Relaxed surfaces of Ce3CdAlS7 (P63)

Miller indices refer to the conventional cell with roughly a = 10.2 Å, c = 6.1 Å. A slab's termination, or an adsorbate's site, needn't be the most stable one. Unless it was free, the lattice is the bulk crystal's, which may come from another functional.

A (20-21) slab (6 Al, 6 Cd, 18 Ce and 42 S atoms, net moment 16 μB), relaxed in r2SCAN with the first 24 atoms held:
72
Lattice="10.1477 0 0 5.0738 15.205 0 0 0 25.8451" pbc="T T F"
S 10.148 4.55 11.376
S 9.843 8.312 11.547
S 5.343 13.721 11.587
S 10.453 11.877 11.88
Ce 12.582 13.934 11.887
S 5.074 0.326 11.973
Cd 5.074 11.26 12.539
Ce 8.192 13.455 12.564
Ce 10.627 1.982 12.662
Ce 4.595 5.749 12.71
Al 10.148 6.378 12.67
S 6.684 3.652 12.759
Ce 12.103 9.481 12.807
S 3.159 3.347 13.19
Al 5.074 2.153 13.268
S 4.804 8.648 13.383
Ce 7.713 9.002 13.484
S 12.063 6.701 13.822
S 8.378 0.547 14.087
S 13.183 11.95 14.088
S 8.538 6.395 14.253
Cd 5.074 13.792 14.331
S 2.039 0.277 14.468
S 6.843 11.68 14.469
Cd 4.342 6.09 7.552
S 5.085 14.476 7.91
S 9.623 3.192 8.045
S 5.733 9.422 7.996
S 10.374 6.839 8.202
S 10.175 10.467 8.359
Ce 12.338 8.68 8.588
Al 10.054 1.172 9.019
S 4.969 3.457 9.094
Ce 1.702 4.518 9.162
Ce 8.263 8.531 9.161
Ce 5.663 12.17 9.176
S 11.634 13.922 9.179
Ce 4.514 0.721 9.308
S 8.223 13.445 9.561
Al 10.183 12.29 9.667
Ce 7.616 3.905 10.019
S 1.889 1.714 10.094
Cd 5.102 8.552 10.331
S 3.024 6.883 10.505
S 13.482 10.644 10.479
S 8.5 1.301 10.703
S 6.794 6.619 10.733
S 7.156 10.467 11.072
S 10.12 9.685 15.016
S 10.375 3.418 15.111
S 10.006 13.472 15.057
S 5.42 1.85 15.506
S 4.985 5.478 15.504
Ce 7.543 3.933 15.603
Al 4.823 7.705 15.714
Ce 2.928 3.277 16.053
Ce 10.594 6.973 16.258
S 6.547 8.903 16.28
Ce 4.442 10.934 16.35
Al 10.242 11.57 16.349
Ce 12.288 14.723 16.36
S 2.985 8.58 16.581
Ce 7.738 13.904 16.679
Cd 10.374 1.184 16.753
S 4.908 13.734 16.971
S 12.167 12.053 17.414
S 8.342 5.786 17.504
S 8.219 1.968 17.749
S 1.939 5.112 17.841
S 8.589 11.729 17.833
S 2.481 1.201 17.863
Cd 9.902 3.973 18.124

A (10-10) slab (4 Al, 4 Cd, 12 Ce and 28 S atoms, net moment 8 μB), relaxed in r2SCAN:
48
Lattice="6.2041 0 0 0 10.1477 0 0 0 33.1563" pbc="T T F"
Cd 1.62 0.028 8.105
S 2.62 2.147 8.738
S 4.832 5.227 8.813
S 2.667 8.21 9.014
S 5.717 0.115 9.623
Ce 0.069 2.933 9.586
Ce 0.128 7.442 9.96
Al 3.749 5.04 10.77
S 1.507 5.064 10.844
Ce 3.218 0.321 11.003
S 4.507 3.117 11.743
S 4.593 6.691 12.067
S 1.483 8.511 12.383
S 1.445 1.883 12.74
Ce 0.112 4.656 13.345
Al 0.561 0.007 13.623
S 4.526 10.122 13.609
S 2.797 4.835 14.412
Ce 3.177 7.755 14.542
Ce 3.179 1.978 15.197
S 5.924 6.877 15.313
S 5.926 3.014 15.684
S 1.492 9.893 15.667
Cd 4.467 5.057 16.547
Cd 1.365 5.091 16.609
S 4.594 0.255 17.49
S 2.824 7.134 17.473
S 2.822 3.271 17.843
Ce 0.077 8.17 17.959
Ce 0.074 2.393 18.614
S 5.899 5.313 18.745
S 1.424 0.026 19.547
Al 3.663 10.141 19.533
Ce 3.214 5.492 19.811
S 4.547 8.265 20.416
S 4.585 1.637 20.773
S 1.491 3.457 21.09
S 1.404 7.031 21.414
Ce 0.116 9.827 22.154
S 4.609 5.084 22.312
Al 0.647 5.108 22.386
Ce 3.231 2.706 23.196
S 2.614 10.033 23.533
Ce 3.171 7.214 23.57
S 5.769 1.937 24.142
S 1.73 4.92 24.344
S 5.722 8.001 24.418
Cd 4.722 10.12 25.051

A (11-21) slab (6 Al, 6 Cd, 18 Ce and 42 S atoms, net moment 16 μB), relaxed in r2SCAN with the first 26 atoms held:
72
Lattice="11.8939 0 0 -1.0927 11.8436 0 0 0 28.0419" pbc="T T F"
S 11.63 1.688 12.011
S 1.06 8.738 12.241
S 1.584 5 12.397
Ce 7.553 5.2 12.746
S 4.942 6.703 12.991
Al 11.095 7.819 13.136
Ce 5.527 1.126 13.196
S 4.259 10.136 13.242
Ce 0.155 11.361 13.276
Cd 3.951 4.332 13.646
S 8.309 0.416 13.681
S 9.946 9.579 13.96
S 2.863 1.855 14.184
Ce 6.919 9.439 14.339
S 9.702 3.846 14.441
Ce 2.641 7.829 14.418
S 6.221 3.559 14.778
Ce 0.614 3.756 14.869
S -0.054 6.734 14.97
Al 9.477 1.697 15.099
S 8.069 6.87 15.163
S 11.596 1 15.452
Cd 5.569 6.106 15.61
S 1.269 10.086 15.645
S 2.972 5.237 15.939
S 5.389 0.443 16.169
S 6.481 3.205 7.782
S 9.624 5.457 8.258
Cd 11.547 1.401 8.53
Al 7.819 4.357 9.107
Ce 4.662 1.937 9.23
S 2.318 3.497 9.169
S 1.01 6.763 9.255
Ce 8.878 7.804 9.606
Ce 1.19 9.411 9.635
S 3.931 8.721 9.691
S 10.348 10.22 9.71
S 6.684 6.116 10.049
Ce 11.478 4.489 10.199
Ce 3.57 5.91 10.411
S 6.596 0.259 10.485
S 8.804 3.237 10.842
S 3.08 0.066 10.853
Ce 9.43 0.296 11.027
Al 5.084 9.96 11.135
S 5.107 3.425 11.438
S 7.275 9.373 11.439
Cd 2.152 2.425 11.537
S 9.976 6.481 11.754
S 4.854 8.515 16.27
Ce 10.854 8.746 16.791
S 8.172 10.187 16.797
Ce 8.847 4.782 16.947
S 8.609 1.921 17.164
Ce 4.431 3.098 17.2
Al 2.449 11.385 17.176
S -0.199 3.983 17.607
Cd 7.481 7.769 17.844
S 2.373 1.35 17.863
Al 1.545 5.344 18.033
S 6.243 5.316 18.017
S 1.366 7.531 18.08
Ce 11.239 1.026 18.231
Ce 6.069 11.26 18.272
S 9.734 6.861 18.467
Ce 4.061 7.577 18.787
S 3.436 10.363 18.933
S -0.776 10.383 18.998
S 3.195 4.748 19.326
Cd 8.83 9.938 19.845
S 6.449 8.857 19.871
S 9.08 0.444 20.022

A (21-31) slab (8 Al, 8 Cd, 24 Ce and 56 S atoms, net moment 24 μB), relaxed in r2SCAN with the first 40 atoms held:
96
Lattice="11.8939 0 0 2.1434 15.8853 0 0 0 27.0546" pbc="T T F"
S 9.927 7.044 11.349
S 8.604 3.628 11.524
S 6.466 0.699 11.726
S 4.833 3.808 11.678
Ce 12.049 12.102 11.666
S 7.216 13.074 11.837
S 4.259 10.907 11.937
S 13.665 14.592 11.968
S 2.985 0.504 12.123
Ce 9.272 0.717 12.162
Cd 2.333 3.178 12.299
S 1.584 5.721 12.387
Al 11.095 8.636 12.406
S 4.942 7.519 12.542
Ce 7.553 6.002 12.676
S 11.63 2.417 12.833
S 9.946 10.545 12.77
Al 8.385 14.666 12.894
Ce 6.919 10.502 13.172
S 10.503 14.077 13.408
Ce 2.641 8.963 13.647
Cd 3.951 5.383 13.763
Ce 5.527 2.166 14.12
S 4.296 13.715 14.241
S 13.163 11.453 14.277
S 11.84 8.038 14.452
Ce 1.248 0.626 14.595
S 8.069 8.218 14.606
S 9.702 5.108 14.654
S 8.309 1.598 14.765
S 2.863 3.116 14.896
S 7.496 15.316 14.865
S 6.221 4.914 15.051
Ce 12.508 5.127 15.09
Cd 5.569 7.588 15.227
S 4.82 10.131 15.316
Al 2.438 13.045 15.335
S 8.178 11.928 15.47
Ce 10.79 10.411 15.604
S 13.182 14.954 15.698
Cd 11.197 12.453 7.796
S 10.206 10.041 8.225
S 9.491 5.003 8.332
S 6.438 2.628 8.473
S 7.364 14.948 8.459
Ce 7.624 0.127 8.6
Ce 13.043 9.24 8.602
S 5.256 12.127 8.828
S 0.934 6.585 8.932
Ce 8.756 7.676 8.931
S 3.866 8.594 8.911
S 13.45 12.064 8.999
S 3.969 15.465 8.976
Cd 13.448 14.6 9.245
Ce 7.964 12.252 9.259
S 10.134 1.025 9.38
Al 7.718 4.186 9.493
S 1.94 3.334 9.624
Ce 4.11 1.394 9.764
S 6.567 6.124 9.813
Al 5.03 10.21 9.935
S 10.33 13.663 9.998
Ce 3.499 6.049 10.225
Ce 11.355 4.642 10.439
S 7.218 9.644 10.386
Cd 0.659 1.161 10.614
Ce 4.427 13.707 11.197
S 12.93 9.348 11.34
S 2.933 6.718 15.833
Al 9.393 3.24 15.868
Ce 9.972 14.785 16.123
S 11.55 2.58 16.201
Ce 6.018 13.467 16.683
Ce 8.937 6.705 16.88
Cd 7.398 9.841 16.933
S 5.384 2.372 17.123
S 2.261 0.065 17.231
Al 3.239 2.06 17.268
S 1.399 9.563 17.257
S 3.294 12.508 17.415
Ce 4.625 5.151 17.639
S 11.311 12.764 17.607
S 11.702 6.088 17.689
Al 1.596 7.441 17.763
S 6.275 7.487 17.77
S 8.768 3.996 17.898
S 9.675 9.233 17.862
Ce 4.102 9.7 17.986
S 8.078 14.581 18.157
Ce 13.624 14.618 18.345
Cd 8.909 12.208 18.378
S 2.362 3.643 18.532
S 6.35 11.338 18.71
Ce 11.41 3.319 18.798
S 3.198 7.186 19.243
S 10.911 0.887 19.743

A (20-21) slab (6 Al, 6 Cd, 18 Ce and 42 S atoms, net moment 16 μB), relaxed in r2SCAN with the first 28 atoms held:
72
Lattice="10.1477 0 0 5.0738 15.205 0 0 0 26.3387" pbc="T T F"
Cd 10.148 3.649 11.239
S 8.538 11.458 11.161
S 1.769 1.538 11.377
S 2.039 5.34 11.376
S 10.148 14.676 11.869
S 4.769 3.233 12.04
S 10.417 8.642 12.081
S 5.379 6.798 12.374
Ce 7.508 8.855 12.381
S 5.074 10.451 12.467
Cd 10.148 6.181 13.032
Ce 3.119 8.376 13.058
Ce 9.669 0.67 13.203
Al 5.074 1.299 13.164
Ce 10.627 12.107 13.156
Ce 7.029 4.402 13.301
S 6.684 13.778 13.253
S 13.307 13.473 13.684
Al 5.074 12.279 13.762
S 9.878 3.569 13.877
Ce 2.64 3.923 13.978
S 6.989 1.621 14.316
S 8.109 6.871 14.582
S 8.378 10.673 14.58
S 3.464 1.316 14.747
Cd 10.148 8.712 14.825
S 11.917 6.601 14.963
S 12.187 10.403 14.962
S 2.435 0.745 8.127
S 10.191 9.393 8.377
S 9.817 13.25 8.495
S 5.729 1.692 8.584
S 10.205 3.847 8.573
S 5.071 5.292 8.863
Cd 10.346 1.157 9.128
Ce 7.403 3.72 9.123
Ce 3.306 3.008 9.469
Al 10.117 11.269 9.531
S 4.77 13.672 9.605
Ce 10.694 7.136 9.688
S 6.539 8.799 9.667
Ce 11.967 14.531 9.709
Ce 4.515 10.817 9.804
S 3.15 8.346 10.047
Al 5.088 7.14 10.141
Ce 7.694 14.13 10.275
S 12.076 11.732 10.691
S 8.263 1.666 10.899
S 8.332 5.705 11.035
S 5.079 4.547 15.523
S 4.929 8.279 15.566
S 10.466 13.674 15.732
S 5.441 11.836 15.968
S 10.001 0.181 16.144
Ce 7.604 13.931 16.072
Ce 13.059 12.944 16.452
Ce 5.44 1.909 16.657
Al 9.922 2.318 16.658
S 1.44 3.687 16.827
Ce 9.449 5.685 16.806
Ce 7.248 9.494 16.801
Al 5.177 6.401 16.894
Ce 12.796 8.62 17.136
S 8.058 3.219 17.372
S 9.986 8.48 17.489
S 7.101 6.833 17.944
S 3.462 0.572 18.089
Cd 10.37 10.993 18.159
S 8.104 11.87 18.228
S 3.512 6.482 18.351
S 12.783 11.048 18.517
Cd 10.075 13.919 18.584

A (20-21) slab (6 Al, 6 Cd, 18 Ce and 42 S atoms, net moment 18 μB), relaxed in r2SCAN with the first 28 atoms held:
72
Lattice="10.1477 0 0 5.0738 15.205 0 0 0 26.3387" pbc="T T F"
Cd 10.148 3.649 11.239
S 8.538 11.458 11.161
S 1.769 1.538 11.377
S 2.039 5.34 11.376
S 10.148 14.676 11.869
S 4.769 3.233 12.04
S 10.417 8.642 12.081
S 5.379 6.798 12.374
Ce 7.508 8.855 12.381
S 5.074 10.451 12.467
Cd 10.148 6.181 13.032
Ce 3.119 8.376 13.058
Ce 9.669 0.67 13.203
Al 5.074 1.299 13.164
Ce 10.627 12.107 13.156
Ce 7.029 4.402 13.301
S 6.684 13.778 13.253
S 13.307 13.473 13.684
Al 5.074 12.279 13.762
S 9.878 3.569 13.877
Ce 2.64 3.923 13.978
S 6.989 1.621 14.316
S 8.109 6.871 14.582
S 8.378 10.673 14.58
S 3.464 1.316 14.747
Cd 10.148 8.712 14.825
S 11.917 6.601 14.963
S 12.187 10.403 14.962
S 2.428 0.747 8.121
S 10.191 9.391 8.378
S 9.82 13.246 8.492
S 5.728 1.69 8.583
S 10.206 3.855 8.575
S 5.068 5.295 8.86
Cd 10.344 1.159 9.128
Ce 7.401 3.722 9.122
Ce 3.304 3.01 9.465
Al 10.117 11.267 9.532
S 4.768 13.668 9.605
Ce 10.693 7.132 9.686
S 6.537 8.8 9.667
Ce 11.967 14.531 9.707
Ce 4.513 10.815 9.804
S 3.148 8.345 10.049
Al 5.087 7.141 10.14
Ce 7.694 14.131 10.268
S 12.073 11.73 10.697
S 8.266 1.664 10.898
S 8.331 5.706 11.038
S 5.081 4.544 15.521
S 4.933 8.272 15.566
S 10.466 13.682 15.746
S 5.441 11.832 15.968
S 9.997 0.176 16.147
Ce 7.588 13.934 16.061
Ce 13.06 12.935 16.448
Ce 5.442 1.913 16.656
Al 9.924 2.313 16.662
S 1.444 3.679 16.827
Ce 9.454 5.678 16.8
Ce 7.25 9.478 16.795
Al 5.177 6.394 16.899
Ce 12.805 8.62 17.149
S 8.061 3.213 17.377
S 9.984 8.471 17.49
S 7.107 6.823 17.943
S 3.472 0.573 18.101
Cd 10.366 10.96 18.164
S 8.107 11.869 18.233
S 3.519 6.469 18.359
S 12.773 11.067 18.533
Cd 10.026 13.871 18.537

A (21-31) slab (8 Al, 8 Cd, 24 Ce and 56 S atoms, net moment 22 μB), relaxed in r2SCAN with the first 36 atoms held:
96
Lattice="11.8939 0 0 2.1434 15.8853 0 0 0 28.8133" pbc="T T F"
Ce 4.317 1.592 12.082
S 6.71 6.135 12.175
S 10.537 13.893 12.238
Al 5.148 10.256 12.3
Ce 3.683 6.093 12.577
S 7.267 9.668 12.814
Ce 11.298 4.553 13.052
Cd 0.715 0.974 13.169
Ce 4.434 13.642 13.525
S 12.954 9.305 13.647
S 9.927 7.044 13.683
S 8.604 3.628 13.858
S 4.833 3.808 14.012
Ce 12.049 12.102 14
S 6.466 0.699 14.06
S 7.216 13.074 14.171
S 4.259 10.907 14.271
S 13.665 14.592 14.302
S 2.985 0.504 14.457
Ce 9.272 0.717 14.496
Cd 2.333 3.178 14.633
S 1.584 5.721 14.721
Al 11.095 8.636 14.74
S 4.942 7.519 14.876
Ce 7.553 6.002 15.01
S 9.946 10.545 15.104
S 11.63 2.417 15.167
Al 8.385 14.666 15.228
Ce 6.919 10.502 15.506
S 10.503 14.077 15.742
Ce 2.641 8.963 15.981
Cd 3.951 5.383 16.097
Ce 5.527 2.166 16.454
S 13.163 11.453 16.611
S 4.296 13.715 16.575
S 11.84 8.038 16.786
S 6.491 0.74 7.814
S 5.49 14.206 7.768
S 1.48 7.85 8.448
Ce 5.394 3.295 8.509
S 0.694 4.052 8.485
Al 6.809 15.633 8.773
Cd 10.495 12.659 9.007
S 13.098 15.15 9.016
S 3.46 1.653 9.251
Al 1.723 5.828 9.368
Ce 3.535 13.428 9.436
Ce 0.568 1.735 9.763
S 3.955 5.237 9.805
Ce 8.087 0.053 10.111
S 9.681 5.067 10.706
S 6.782 2.628 10.788
Ce 1.264 9.172 10.754
S 7.652 15.022 10.803
S 10.315 10.102 10.89
S 5.532 12.13 11.095
Ce 8.857 7.745 11.277
S 3.983 8.66 11.288
S 4.035 15.401 11.263
S 1.955 12.055 11.428
S 1.02 6.45 11.485
Cd 12.999 14.506 11.563
Ce 8.338 12.19 11.677
S 10.27 1.363 11.757
Al 7.924 4.289 11.831
S 1.748 3.115 11.982
S 7.958 8.148 16.811
Ce 1.04 0.651 16.884
S 9.817 5.049 16.908
S 8.346 1.556 17.198
S 2.919 3.045 17.211
S 7.491 15.333 17.185
S 6.282 4.856 17.282
Ce 0.737 5.082 17.364
S 4.848 10.179 17.544
Cd 5.487 7.605 17.678
S 8.141 11.808 17.754
Al 2.45 13.055 17.757
Ce 10.54 10.316 17.907
S 2.906 6.975 18.051
S 13.144 14.94 18.06
Al 9.632 3.158 18.243
Ce 10.156 14.715 18.434
S 11.792 2.665 18.609
Ce 6.073 13.253 18.811
Ce 8.323 6.232 18.989
S 11.119 12.306 19.747
S 3.394 12.456 19.748
S 9.947 8.395 19.924
S 8.715 3.91 20.109
Ce 4.308 9.867 20.117
S 6.014 7.548 20.225
Cd 7.778 9.358 20.317
S 7.997 14.652 20.325
Cd 8.839 12.358 20.627
S 6.493 11.294 21.115

A (12-31) slab (8 Al, 8 Cd, 24 Ce and 56 S atoms, net moment 22 μB), relaxed in r2SCAN with the first 35 atoms held:
96
Lattice="11.8939 0 0 -2.1434 15.8853 0 0 0 27.3105" pbc="T T F"
Ce 9.603 0.055 11.492
S 6.542 4.09 11.611
Cd 0.378 12.45 11.668
Al 5.653 2.021 11.775
S 0.373 1.139 12.067
Ce 4.924 9.322 12.084
S 1.357 14.851 12.223
Al 8.364 8.051 12.264
S 2.745 11.313 12.513
Ce 8.669 11.688 12.659
Ce 10.646 4.305 12.817
Cd -1.24 14.654 13.132
S 6.505 7.303 13.305
S 3.585 4.839 13.647
S 8.909 1.979 13.664
Ce 0.646 9.481 13.687
Ce 2.622 2.098 13.845
S 4.383 14.115 13.847
S 9.513 9.127 13.882
S 5.428 1.688 13.997
S 0.298 6.676 13.962
S 8.154 14.326 13.953
S 6.296 10.869 14.135
S -0.613 12.153 14.11
Ce 6.367 4.464 14.421
S 3.306 8.5 14.539
Cd 11.179 0.974 14.596
Al 2.417 6.431 14.704
S 9.03 5.549 14.995
Ce 1.688 13.731 15.012
S 0.264 3.375 15.152
Al 5.127 12.461 15.192
S -0.491 15.722 15.441
Ce 7.577 0.212 15.588
Ce 7.41 8.714 15.746
S 6.737 3.027 7.789
S 8.048 11.824 7.867
S 10.628 5.071 8.04
S 9.945 8.722 8.023
S 4.769 13.539 8.048
Ce 6.983 0.435 8.123
S 2.293 6.111 8.168
S 0.96 1.966 8.323
Ce 7.206 9.174 8.318
Cd 3.81 7.924 8.543
S 7.538 15.545 8.73
S 2.275 15.572 8.709
Ce -1.314 11.234 8.902
Al 6.819 13.411 8.912
S 1.29 12.267 9.109
S 6.064 6.731 9.197
S 4.64 10.158 9.151
Al -0.296 3.463 9.296
Ce 8.11 4.711 9.266
Ce -0.046 7.05 9.567
Ce 2.11 0.194 9.888
Cd 2.13 10.153 10.181
S 9.763 2.8 10.489
Ce 3.674 5.166 10.522
Ce 3.542 13.613 10.59
S 10.012 13.432 10.75
S 6.877 0.378 10.905
S 0.819 4.651 10.955
S 7.666 9.727 10.955
S 3.545 2.339 11.086
S -0.482 9.745 11.085
S 6.45 13.092 11.129
S 9.516 6.43 11.235
S 2.6 7.805 11.233
S 3.215 11.551 16.03
Cd 9.212 3.402 16.4
S 5.607 6.502 16.442
Al -0.863 11.219 16.424
S 0.277 9.306 16.503
Ce -0.816 6.564 16.601
S 8.857 11.324 16.627
Ce 9.265 14.05 16.825
S 6.12 13.563 16.945
S 10.044 0.833 17.033
S 6.751 2.99 16.994
S 2.159 6.073 17.041
S 3.138 2.402 17.071
Ce 3.122 8.879 17.311
S 2.809 15.115 17.296
S 0.043 12.957 17.388
Al 2.918 0.169 17.476
Ce 0.361 2.406 17.744
Ce 4.675 4.572 17.899
S 9.024 7.851 17.89
S 5.704 9.773 17.927
S 10.448 4.406 18.513
Ce 3.878 12.461 18.482
Cd 8.167 5.501 18.918
Cd 6.474 7.598 18.908
S -0.926 15.882 18.876
S 2.555 10.453 19.425

A (30-31) slab (8 Al, 8 Cd, 24 Ce and 56 S atoms, net moment 22 μB), relaxed in r2SCAN with the first 38 atoms held:
96
Lattice="10.1477 0 0 5.0738 20.5827 0 0 0 27.4281" pbc="T T F"
S 8.538 11.72 11.691
Cd 10.148 1.239 11.804
S 10.148 15.012 11.828
Ce 12.103 20.117 12.379
S 8.378 5.932 12.546
Al 10.148 17.037 12.785
Ce 4.595 16.425 12.933
S 2.039 5.733 12.969
Cd 10.148 4.044 13.129
S 10.417 9.107 13.088
S 4.804 19.397 13.091
Ce 7.713 19.763 13.129
S 8.109 2.188 13.21
S 5.074 10.956 13.153
Ce 7.508 9.369 13.346
S 6.684 14.368 13.347
Ce 10.627 12.707 13.542
S 1.769 1.989 13.632
S 5.379 7.342 13.697
S 13.307 14.143 13.824
S 12.063 17.555 13.863
S 4.769 3.773 13.99
Ce 3.119 9.015 14.096
Al 5.074 12.981 14.109
S 8.538 17.33 14.34
S 5.074 0.039 14.477
Cd 10.148 6.849 14.453
Ce 7.029 5.144 15.028
S 8.378 11.542 15.195
Al 5.074 2.064 15.434
Ce 9.669 1.452 15.582
S 12.187 11.343 15.618
S 9.878 4.424 15.74
S 10.417 14.717 15.737
Ce 2.64 4.79 15.778
Cd 10.148 9.654 15.778
S 5.074 16.566 15.802
S 8.109 7.798 15.859
S 5.872 19.206 7.639
Cd 4.355 15.79 7.736
S 10.234 20.251 7.832
S 7.028 2.926 8.165
S 10.396 16.658 8.298
Ce 12.35 18.533 8.376
Ce 0.764 1.366 8.498
S 3.179 2.752 8.485
Al 5.21 1.762 8.721
S 9.648 13.12 8.751
Ce 8.345 18.503 8.958
S 10.184 9.273 9.271
S 4.984 13.518 9.732
Ce 11.886 14.562 9.671
S 8.515 0.112 9.927
Al 10.083 11.323 10.06
Cd 5.134 18.664 10.076
S 10.374 3.564 10.355
Ce 4.535 10.865 10.447
S 2.119 0.168 10.533
S 5.073 5.308 10.514
S 13.209 17.038 10.547
Ce 7.627 14.147 10.589
Ce 7.355 3.636 10.723
S 6.564 8.861 10.687
S 6.842 16.945 10.88
S 5.39 1.646 11.031
Ce 10.686 7.299 10.984
S 12.053 11.987 11.081
S 3.15 8.486 11.164
S 9.911 18.745 11.336
Ce 3.185 3.372 11.415
Al 5.108 7.321 11.455
Al 4.874 18.786 15.568
S 6.627 20.04 15.888
Ce 7.587 15.146 16.106
Ce 10.62 18.197 16.231
S 13.211 19.818 16.281
S 7.058 2.644 16.382
S 11.838 7.617 16.402
S 5.433 13.074 16.369
S 4.914 9.533 16.575
Ce 13.116 14.625 16.687
S 3.303 2.468 16.818
S 5.078 5.823 17.012
Ce 7.161 11.015 17.618
Cd 10.384 12.704 17.585
S 8.361 17.291 17.686
Al 5.093 7.779 18.078
Ce 2.656 10.21 18.112
Ce 9.375 7.432 18.197
S 12.128 16.718 18.17
S 9.928 10.079 18.413
S 8.245 13.57 18.56
Cd 9.938 15.643 18.623
S 12.576 12.881 18.815
S 7.035 8.415 19.124
S 3.447 8.148 19.552

A (11-22) slab (8 Al, 8 Cd, 24 Ce and 56 S atoms, net moment 20 μB), relaxed in r2SCAN with the first 41 atoms held:
96
Lattice="11.8939 0 0 0 17.5763 0 0 0 26.7216" pbc="T T F"
Ce 2.699 1.247 11.244
Cd 10.99 0 11.33
Cd 5.043 8.788 11.33
S 11.315 9.682 11.276
S 5.073 2.929 11.378
S 11.02 5.859 11.378
Ce 8.238 6.711 11.494
S 7.544 9.654 11.511
Ce 2.115 10.865 11.601
S 4.848 16.682 11.594
S 1.367 16.243 11.652
Ce 7.654 16.329 11.851
S 3.734 13.365 12.275
S 0.087 2.199 12.434
S 9.421 12.471 12.434
Ce 6.394 12.113 12.621
S 5.574 6.589 12.716
S 2.413 5.105 13.083
Ce 11.524 14.252 13.121
S 8.099 4.211 13.242
Al 6.241 2.929 13.289
Al 0.294 5.859 13.289
S 4.295 10.121 13.498
S 10.012 16.71 13.638
S 6.986 0.894 13.923
Ce 10.264 10.036 13.891
Cd 0.715 0 13.977
Cd 6.662 8.788 13.977
S 0.744 11.718 14.025
S 6.691 14.647 14.025
Ce 3.909 15.499 14.141
S 3.215 0.866 14.158
Ce 9.68 2.077 14.248
S 0.519 7.894 14.241
S 8.932 7.455 14.299
Ce 3.325 7.541 14.498
S 11.299 4.577 14.922
S 5.092 3.683 15.081
S 7.653 10.987 15.081
Ce 2.065 3.325 15.268
S 1.245 15.378 15.362
S 11.387 5.227 7.724
S 4.946 4.328 7.897
Al 9.41 5.882 8.217
Cd 2.643 9.593 8.248
Al 3.329 2.984 8.316
Cd 9.362 17.553 8.546
S 3.902 0.924 8.562
S 9.191 11.535 8.684
S 0.019 0.75 8.842
S 9.312 7.971 8.751
S 3.253 14.755 8.761
Ce 7.044 9.906 8.891
Ce 6.455 2.197 9.088
Ce 0.715 15.391 9.161
S 5.982 7.319 9.334
S 8.272 4.436 9.358
Ce 0.188 7.631 9.44
S 1.903 3.807 9.74
S 4.554 10.881 9.766
Ce 10.951 3.22 9.915
S 9.88 15.508 10.117
Al 10.358 11.676 10.524
S 0.414 12.89 10.501
S 6.688 13.988 10.492
Ce 4.098 5.615 10.574
Al 4.539 14.646 10.56
S 8.583 1.366 10.753
S 2.458 7.917 11.015
Ce 7.415 5.362 15.7
S 9.81 13.923 15.718
S 3.69 12.875 15.875
S 11.792 1.33 16.067
Al 1.813 11.542 16.068
Al 7.662 14.732 16.089
S 5.742 7.774 16.196
Ce 5.814 1.286 16.419
S 8.163 2.845 16.531
S 2.197 5.867 16.533
Ce 11.526 6.842 16.584
S 2.717 9.576 16.61
S 10.572 9.557 16.704
Ce 5.368 10.674 16.711
Ce 10.749 16.389 16.71
S 4.32 16.338 16.878
S 8.024 16.786 16.935
Ce 9.164 11.808 17.463
Cd 2.227 0.343 17.634
S 3.434 2.418 17.584
Cd 8.276 8.347 17.558
S 6.836 13.291 17.575
S 0.602 12.488 17.724
Ce 2.428 14.492 17.74
S 9.12 6.073 17.779
S 7.269 10.225 18.73
S 0.713 16.333 18.805

A (12-31) slab (8 Al, 8 Cd, 24 Ce and 56 S atoms, net moment 22 μB), relaxed in r2SCAN with the first 37 atoms held:
96
Lattice="11.8939 0 0 -2.1434 15.8853 0 0 0 28.598" pbc="T T F"
S 0.264 3.375 12.023
Al 5.127 12.461 12.063
S -0.491 15.722 12.313
Ce 7.577 0.212 12.459
Ce 7.41 8.714 12.617
Cd 9.561 3.178 12.932
S 3.269 11.713 13.105
S 0.349 9.248 13.446
S 5.673 6.388 13.463
Ce 9.303 13.89 13.487
S 3.29 2.639 13.647
Ce -0.614 6.507 13.645
S 6.277 13.536 13.682
S 7.061 2.85 13.753
S 2.192 6.098 13.797
S 8.956 11.085 13.762
S 10.188 0.677 13.91
S 3.06 15.278 13.934
Ce 3.131 8.873 14.22
S 0.069 12.909 14.339
Cd 7.943 5.383 14.396
Al -0.82 10.84 14.503
Ce 0.596 2.255 14.812
S 5.794 9.958 14.795
Al 4.035 0.985 14.991
S 8.922 7.785 14.951
S 10.31 4.247 15.241
Ce 4.34 4.621 15.387
Ce 4.174 13.123 15.545
Cd 6.325 7.588 15.86
S 2.176 0.237 16.033
Ce 8.211 2.415 16.415
S 2.437 10.798 16.392
S 9.007 13.658 16.375
S 5.184 2.06 16.61
S 0.054 7.048 16.575
Ce 8.044 10.917 16.573
S 7.646 9.885 7.938
S 2.493 9.919 8.428
Al 8.397 8.131 9.118
Ce 4.964 9.32 9.136
Cd -1.041 15.339 9.316
Ce 8.903 11.61 9.925
S 6.569 7.168 10.042
Ce 10.645 4.53 10.072
S 9.09 2.223 10.481
S 3.623 4.752 10.461
Ce 0.874 9.571 10.535
S -0.255 12.199 10.459
S 0.444 6.687 10.714
S 5.485 1.732 10.802
S 9.683 9.051 10.759
S 4.25 14.071 10.78
S 8.372 14.196 10.772
Ce 2.834 2.079 11.016
S 6.335 10.876 11.042
Cd 11.135 0.78 11.365
Ce 6.274 4.332 11.385
S 3.429 8.424 11.43
Al 2.524 6.328 11.58
S 9.011 5.661 11.873
Ce 1.625 13.714 12.01
S 5.733 15.541 16.434
S 3.881 7.207 16.598
S -1.048 10.62 16.746
S 1.9 3.828 16.801
S 7.03 5.019 16.865
S 10.83 1.371 17.059
Ce -0.171 13.432 17.262
Al 7.768 15.205 17.425
Cd 4.754 10.016 17.498
S 2.615 14.217 17.638
S 5.822 12.345 17.697
Al 0.715 5.376 18.013
Ce 9.265 6.843 18.115
S 7.023 8.743 18.092
Ce 0.91 8.975 18.436
Ce 2.988 1.756 18.643
S 10.653 4.532 18.786
Cd 2.815 11.913 18.853
Ce 4.67 15.558 19.039
Al 6.689 4.244 19.138
S -0.987 15.499 19.119
S 7.875 2.326 19.237
S 4.496 4.2 19.27
Ce 4.652 6.988 19.297
S 1.887 6.569 19.51
S 10.539 8.502 19.632
S 7.377 15.147 19.627
Ce 10.972 1.819 19.716
S 3.522 9.598 19.729
S 0.472 12.109 19.758
S 7.362 6.056 20.154
S 1.366 2.828 20.392
Cd 0.986 14.481 20.352
S 4.692 0.461 20.604
